Relaxed point defects in Zr2C8Nb4Lu4Ge (P2/m)

Each is one defect in a periodic cell, named by the atoms that it adds and removes. Nearby atoms may have rearranged, and its site needn't be the most stable one. Unless it was free, the lattice is the bulk crystal's, which may come from another functional.

One interstitial He atom (C16Ge2HeLu8Nb8Zr4, net moment 1.4 μB), relaxed in r2SCAN with the lattice free:
39
Lattice="3.7226 6.5873 14.8017 1.9723 -9.8809 -14.8188 3.9447 -13.1746 -29.6376" pbc="T T T"
C 6.727 -18.152 -33.583
C 5.799 -16.507 -31.059
Zr 6.751 -14.859 -29.689
C 4.861 -14.859 -28.301
Nb 8.663 -14.859 -27.07
Nb 5.812 -13.218 -27.069
C 3.912 -13.217 -25.785
Lu 4.875 -11.565 -24.46
Lu 7.713 -13.21 -24.431
Ge 5.751 -9.939 -22.274
He 2.876 -11.565 -21.533
Lu 6.657 -11.565 -20.114
Lu 3.832 -9.886 -20.1
C 4.746 -11.565 -18.795
C 7.62 -9.91 -18.781
Nb 5.715 -9.92 -17.482
Nb 2.867 -8.271 -17.48
C 6.67 -8.271 -16.251
C 3.827 -9.917 -16.24
Zr 4.779 -8.271 -14.862
Zr 7.626 -6.624 -14.878
C 2.887 -8.271 -13.485
C 5.729 -6.623 -13.496
Nb 6.696 -8.271 -12.245
Nb 3.839 -6.618 -12.25
C 1.94 -6.62 -10.966
C 4.801 -4.978 -10.949
Lu 5.74 -6.627 -9.612
Lu 2.904 -4.978 -9.613
Ge 3.779 -3.311 -7.455
Lu 4.65 -4.978 -5.272
Lu 1.859 -3.363 -5.281
C 5.647 -3.34 -3.962
Nb 3.743 -3.33 -2.663
Nb 0.888 -1.684 -2.672
C 4.698 -1.684 -1.433
Zr 5.654 -0.038 -0.059
C 3.757 -0.039 1.323
C 2.834 1.609 3.869
